Relaxed surfaces of YKTe4 (P4/nbm)

Miller indices refer to the conventional cell with roughly a = 6.8 Å, c = 8.6 Å. A slab's termination, or an adsorbate's site, needn't be the most stable one. Unless it was free, the lattice is the bulk crystal's, which may come from another functional.

A (001) slab (4 K, 16 Te and 4 Y atoms), relaxed in r2SCAN+rVV10:
24
Lattice="6.8288 0 0 0 6.8288 0 0 0 32.7998" pbc="T T F"
K 5.122 5.122 8.066
Te 6.122 0.728 10.252
Te 4.121 2.686 10.252
Te 0.728 4.121 10.252
Te 2.686 6.122 10.252
Y 1.707 1.707 12.065
Y 5.122 5.122 12.105
Te 4.126 0.725 13.92
Te 6.118 2.69 13.92
Te 2.69 4.126 13.92
Te 0.725 6.118 13.92
K 1.707 1.707 16.402
K 5.122 5.122 16.398
Te 6.104 0.711 18.88
Te 4.139 2.703 18.88
Te 0.711 4.139 18.88
Te 2.703 6.104 18.88
Y 1.707 1.707 20.694
Y 5.122 5.122 20.735
Te 4.142 0.707 22.548
Te 6.101 2.707 22.548
Te 2.707 4.142 22.548
Te 0.707 6.101 22.548
K 1.707 1.707 24.734

A (001) slab (4 K, 16 Te and 4 Y atoms), relaxed in r2SCAN+rVV10 with the first 8 atoms held:
24
Lattice="6.8288 0 0 0 6.8288 0 0 0 30.3255" pbc="T T F"
K 1.707 1.707 13.926
K 5.122 5.122 13.926
Te 6.111 0.717 16.4
Te 4.132 2.697 16.4
Te 0.717 4.132 16.4
Te 2.697 6.111 16.4
Y 1.707 1.707 18.236
Y 5.122 5.122 18.236
Te 6.111 0.718 7.797
Te 4.133 2.696 7.797
Te 0.718 4.133 7.797
Te 2.696 6.111 7.797
Y 1.707 1.707 9.609
Y 5.122 5.122 9.609
Te 4.133 0.719 11.534
Te 6.11 2.696 11.534
Te 2.696 4.133 11.534
Te 0.719 6.11 11.534
Te 4.114 0.699 20.096
Te 6.129 2.715 20.096
Te 2.715 4.114 20.096
Te 0.699 6.129 20.096
K 1.707 1.707 22.362
K 5.122 5.122 22.362

A (110) slab (6 K, 24 Te and 6 Y atoms), relaxed in r2SCAN+rVV10:
36
Lattice="8.6199 0 0 0 9.6574 0 0 0 30.0461" pbc="T T F"
Te 7.866 2.425 7.89
Te 0.754 7.232 7.89
Te 1.758 2.412 8.958
Te 6.862 7.245 8.958
Y 0 0 10.201
Y 0 4.829 10.202
K 4.31 0 10.287
K 4.31 4.829 10.273
Te 6.816 2.414 11.042
Te 1.804 7.243 11.042
Te 1.819 1.013 12.633
Te 1.82 3.816 12.633
Te 6.8 5.841 12.633
Te 6.8 8.645 12.633
Te 6.742 2.413 13.92
Te 1.878 7.245 13.92
Y 0 0 15.023
K 4.31 0 15.023
Y 0 4.829 15.023
K 4.31 4.829 15.023
Te 1.878 2.413 16.126
Te 6.742 7.245 16.126
Te 6.8 1.013 17.413
Te 6.8 3.816 17.413
Te 1.82 5.841 17.413
Te 1.819 8.645 17.413
Te 1.804 2.414 19.004
Te 6.816 7.243 19.004
Y 0 0 19.845
K 4.31 0 19.759
Y 0 4.829 19.844
K 4.31 4.829 19.773
Te 6.862 2.412 21.088
Te 1.758 7.245 21.088
Te 0.754 2.425 22.156
Te 7.866 7.232 22.156

A (111) slab (6 K, 24 Te and 6 Y atoms), relaxed in r2SCAN+rVV10 with the first 14 atoms held:
36
Lattice="9.6574 0 0 4.8287 9.8802 0 0 0 28.1982" pbc="T T F"
K 4.829 7.741 11.993
K 9.657 7.741 11.993
Te 7.243 0.515 12.317
Te 5.843 4.402 12.89
Te 8.643 4.402 12.89
Y 4.829 1.621 14.099
Y 9.657 1.621 14.099
Te 2.414 3.718 14.111
Te 7.243 9.403 14.087
Te 10.672 8.719 15.308
Te 13.471 8.719 15.308
Te 7.243 2.726 15.881
K 4.829 5.381 16.205
K 9.657 5.381 16.205
Te 11.099 5.797 7.856
Te 2.254 3.165 7.992
K 5.14 9.811 8.024
Te 4.201 6.489 8.551
Te 7.294 5.895 9.367
Te 7.284 1.862 9.801
Y 4.886 3.937 9.997
Y 9.643 3.965 10.013
Te 3.824 1.161 11.069
Te 1.038 1.187 11.163
Te 12.094 5.108 11.66
Te 7.221 8.013 16.538
Te 3.791 2.054 17.035
Te 10.662 2.08 17.129
Y 4.771 9.185 18.201
Y 9.672 9.157 18.185
Te 7.202 1.379 18.397
Te 12.02 7.227 18.831
Te 5.456 6.633 19.647
Te 2.575 0.076 20.207
K 4.517 3.311 20.174
Te 8.216 7.324 20.342

A (112) slab (8 K, 32 Te and 8 Y atoms), relaxed in r2SCAN+rVV10 with the first 20 atoms held:
48
Lattice="9.6574 0 0 0 12.9448 0 0 0 27.9452" pbc="T T F"
Y 0 0.336 11.689
Y 4.829 0.336 11.689
K 0 6.809 11.689
K 4.829 6.809 11.689
Te 1.015 10.258 11.927
Te 3.814 10.258 11.927
Te 7.243 2.316 12.383
Te 7.243 9.213 12.86
Te 2.414 0.802 13.734
Te 2.414 7.699 14.211
Te 5.843 12.702 14.666
Te 8.643 12.702 14.666
K 0 3.206 14.905
K 4.829 3.206 14.905
Y 0 9.679 14.905
Y 4.829 9.679 14.905
Te 5.843 6.655 15.143
Te 8.643 6.655 15.143
Te 2.414 11.658 15.599
Te 2.414 5.611 16.075
Te 2.414 2.06 7.761
Te 5.82 6.67 8.026
Te 8.666 6.67 8.026
K 4.851 10.141 8.547
K 9.635 10.141 8.547
Te 5.846 1.008 8.701
Te 8.64 1.008 8.701
Y 0.189 3.973 8.837
Y 4.639 3.973 8.837
Te 2.414 6.049 8.813
Te 2.414 12.847 9.575
Te 7.243 4.421 10.527
Te 7.243 11.297 10.973
Te 1.025 3.375 11.68
Te 3.804 3.375 11.68
Te 7.243 10.084 17.032
Te 7.243 4.143 17.544
Te 1.02 9.246 17.854
Te 3.809 9.246 17.854
Y 0.154 6.229 18.163
Y 4.675 6.229 18.163
K 4.938 12.729 18.16
K 9.548 12.729 18.16
Te 1.019 3.182 18.33
Te 3.81 3.182 18.33
Te 7.243 7.99 18.893
Te 7.243 2.249 19.509
Te 2.414 6.489 20.115
